Relaxed surfaces of TiRh2Cu (P42/mmc)

Miller indices refer to the conventional cell with roughly a = 3.8 Å, c = 7.7 Å. A slab's termination, or an adsorbate's site, needn't be the most stable one. Unless it was free, the lattice is the bulk crystal's, which may come from another functional.

A (112) slab (10 Cu, 20 Rh and 10 Ti atoms), relaxed in r2SCAN:
40
Lattice="5.2225 0 0 0 9.4589 0 0 0 23.4087" pbc="T T F"
Cu 3.976 2.606 7.325
Cu 3.858 7.336 7.325
Rh 5.164 0.199 7.367
Rh 1.383 2.545 7.401
Rh 2.669 4.928 7.367
Rh 1.228 7.274 7.401
Ti 2.594 0.243 7.498
Ti 0.017 4.972 7.498
Rh 3.884 1.137 9.52
Rh 0 3.491 9.526
Ti 2.613 3.481 9.451
Rh 3.95 5.866 9.52
Rh 2.611 8.22 9.526
Ti 5.221 8.21 9.451
Cu 1.271 1.128 9.561
Cu 1.34 5.857 9.561
Ti 0 2.048 11.704
Rh 2.612 2.048 11.704
Rh 1.306 4.413 11.704
Cu 3.917 4.413 11.704
Rh 0 6.777 11.704
Ti 2.611 6.777 11.704
Rh 1.306 9.142 11.704
Cu 3.917 9.142 11.704
Cu 1.271 2.968 13.848
Cu 1.34 7.697 13.848
Rh 0 0.605 13.883
Rh 3.884 2.959 13.889
Rh 2.611 5.335 13.883
Rh 3.95 7.689 13.889
Ti 2.613 0.615 13.957
Ti 5.221 5.345 13.957
Ti 2.594 3.853 15.911
Ti 0.017 8.583 15.911
Rh 1.383 1.551 16.007
Rh 5.164 3.897 16.042
Rh 1.228 6.281 16.007
Rh 2.669 8.626 16.042
Cu 3.976 1.49 16.083
Cu 3.858 6.219 16.083

A (113) slab (24 Cu, 48 Rh and 24 Ti atoms), relaxed in r2SCAN:
96
Lattice="5.2225 0 0 0 22.2319 0 0 0 25.8157" pbc="T T F"
Cu 1.354 21.35 7.481
Rh 3.984 21.502 7.461
Rh 2.493 1.456 7.83
Rh 0.032 12.385 7.942
Ti 5.199 1.364 8.019
Ti 2.684 12.591 8.074
Rh 3.947 3.684 8.336
Cu 1.326 3.762 8.256
Rh 1.447 14.75 8.321
Cu 4.047 14.845 8.25
Rh 0.021 6.02 8.742
Rh 2.713 17.093 8.734
Ti 2.616 6.006 8.885
Ti 0.069 17.163 8.858
Cu 3.86 19.482 9.12
Cu 1.203 8.38 9.166
Rh 1.228 19.36 9.157
Rh 3.778 8.337 9.253
Rh 2.424 10.678 9.548
Ti 5.069 10.682 9.629
Ti 2.66 21.882 9.615
Rh 0.049 21.721 9.745
Rh 1.28 1.887 10.167
Cu 3.895 1.9 10.211
Cu 1.257 13.003 10.209
Rh 3.881 12.988 10.16
Ti 0.004 4.241 10.495
Ti 2.609 15.321 10.502
Rh 2.609 4.181 10.631
Rh 5.204 15.316 10.58
Rh 1.343 6.535 11.018
Rh 3.965 17.669 11.027
Cu 3.947 6.51 11.064
Cu 1.353 17.607 11.067
Rh 2.605 19.981 11.439
Ti 2.641 8.811 11.505
Rh 0.024 8.857 11.48
Ti 5.213 19.873 11.524
Cu 1.314 0.036 11.998
Rh 3.919 0.054 12.018
Cu 3.883 11.145 11.995
Rh 1.266 11.167 11.994
Rh 5.216 2.4 12.449
Ti 2.599 2.317 12.517
Ti 0.024 13.459 12.51
Rh 2.624 13.464 12.466
Cu 1.304 4.68 12.914
Rh 3.914 4.7 12.928
Rh 1.309 15.766 12.888
Cu 3.918 15.786 12.901
Ti 5.199 7.007 13.306
Ti 2.623 18.149 13.299
Rh 2.599 7.002 13.35
Rh 0.007 18.066 13.367
Cu 1.339 9.321 13.82
Rh 3.956 9.299 13.822
Rh 1.303 20.412 13.798
Cu 3.908 20.431 13.817
Ti 0.009 0.593 14.291
Rh 5.198 11.609 14.336
Ti 2.582 11.655 14.311
Rh 2.618 0.485 14.377
Cu 3.87 2.859 14.749
Rh 1.258 2.797 14.789
Rh 3.879 13.931 14.797
Cu 1.275 13.956 14.752
Rh 0.019 5.15 15.236
Rh 2.614 16.285 15.185
Ti 2.613 5.145 15.314
Ti 5.219 16.225 15.321
Cu 3.965 7.463 15.607
Cu 1.328 18.566 15.604
Rh 3.942 18.579 15.649
Rh 1.342 7.478 15.656
Rh 5.174 20.977 16.071
Ti 0.154 9.785 16.187
Ti 2.562 20.816 16.201
Rh 2.798 9.788 16.268
Rh 1.444 12.129 16.563
Cu 4.02 12.086 16.65
Cu 1.363 0.984 16.695
Rh 3.995 1.106 16.658
Ti 2.607 14.46 16.93
Ti 5.153 3.304 16.958
Rh 2.51 3.373 17.082
Rh 5.202 14.446 17.074
Rh 3.775 5.716 17.495
Rh 1.275 16.782 17.48
Cu 1.176 5.621 17.565
Cu 3.897 16.704 17.56
Ti 2.538 7.875 17.741
Ti 0.023 19.102 17.797
Rh 5.191 8.082 17.874
Rh 2.729 19.01 17.986
Cu 3.869 21.348 18.334
Rh 1.239 21.196 18.354

A (111) slab (20 Cu, 40 Rh and 20 Ti atoms), relaxed in r2SCAN:
80
Lattice="5.2225 0 0 0 16.615 0 0 0 27.0946" pbc="T T F"
Cu 4.28 3.307 7.377
Rh 1.714 3.246 7.536
Rh 5.176 0.993 8.014
Ti 2.55 1.053 8.125
Rh 2.597 9.319 8.077
Ti 5.205 9.325 8.189
Cu 1.262 7.074 8.536
Rh 3.862 7.06 8.641
Cu 3.863 15.379 8.554
Rh 1.234 15.352 8.661
Rh 0.029 4.821 9.181
Rh 2.641 13.09 9.226
Ti 2.624 4.803 9.274
Ti 0.001 13.122 9.321
Rh 1.236 10.878 9.714
Rh 3.825 2.552 9.761
Cu 3.873 10.848 9.802
Cu 1.224 2.509 9.893
Ti 5.204 0.185 10.375
Ti 2.59 8.508 10.388
Rh 5.206 8.549 10.445
Rh 2.606 0.215 10.471
Rh 1.321 6.27 11.061
Cu 3.933 6.268 11.1
Cu 1.322 14.564 11.104
Rh 3.933 14.566 11.065
Rh 2.602 3.976 11.701
Ti 5.209 4.007 11.656
Ti 2.613 12.292 11.654
Rh 5.217 12.269 11.676
Rh 1.323 1.68 12.337
Cu 3.938 1.7 12.26
Cu 1.318 10.003 12.266
Rh 3.933 9.987 12.334
Rh 2.613 7.717 12.942
Rh 0.002 16.025 12.937
Ti 0.009 7.727 12.972
Ti 2.613 16.045 12.959
Cu 1.306 5.435 13.547
Rh 3.917 5.435 13.547
Rh 1.306 13.742 13.547
Cu 3.917 13.742 13.547
Ti 2.602 3.142 14.123
Ti 5.22 11.44 14.136
Rh 5.221 3.152 14.152
Rh 2.609 11.459 14.158
Cu 1.294 0.867 14.829
Rh 3.901 0.882 14.761
Rh 1.288 9.189 14.758
Cu 3.896 9.17 14.835
Rh 0.009 6.894 15.393
Ti 2.624 6.863 15.439
Rh 2.617 15.215 15.419
Ti 5.221 15.192 15.44
Rh 1.291 4.599 16.033
Cu 3.901 4.601 15.995
Cu 1.289 12.92 15.991
Rh 3.9 12.919 16.029
Rh 0.005 10.654 16.623
Rh 2.628 2.32 16.65
Ti 0.021 2.362 16.707
Ti 2.63 10.684 16.719
Cu 1.387 8.361 17.202
Cu 3.961 0.021 17.293
Rh 4.009 8.317 17.333
Rh 1.375 16.607 17.381
Ti 5.209 6.066 17.821
Ti 2.61 14.362 17.774
Rh 2.582 6.049 17.913
Rh 5.193 14.394 17.868
Rh 1.377 12.132 18.433
Rh 3.972 3.81 18.454
Cu 3.971 12.106 18.54
Cu 1.349 3.795 18.559
Ti 2.628 1.545 18.906
Rh 0.014 1.55 19.017
Ti 0.061 9.817 18.97
Rh 2.658 9.877 19.081
Rh 0.897 7.623 19.558
Cu 3.554 7.562 19.718

A (001) slab (4 Cu, 8 Rh and 4 Ti atoms), relaxed in r2SCAN with the first 8 atoms held:
16
Lattice="3.6929 0 0 0 3.6929 0 0 0 28.5013" pbc="T T F"
Cu 1.846 0 11.293
Rh 0 1.846 11.293
Ti 0 0 13.265
Rh 1.846 1.846 13.265
Rh 1.846 0 15.236
Cu 0 1.846 15.236
Ti 0 0 17.208
Rh 1.846 1.846 17.208
Rh 1.846 0 7.426
Cu 0 1.846 7.419
Ti 0 0 9.312
Rh 1.846 1.846 9.32
Cu 1.846 0 19.161
Rh 0 1.846 19.217
Ti 0 0 21.021
Rh 1.846 1.846 21.182
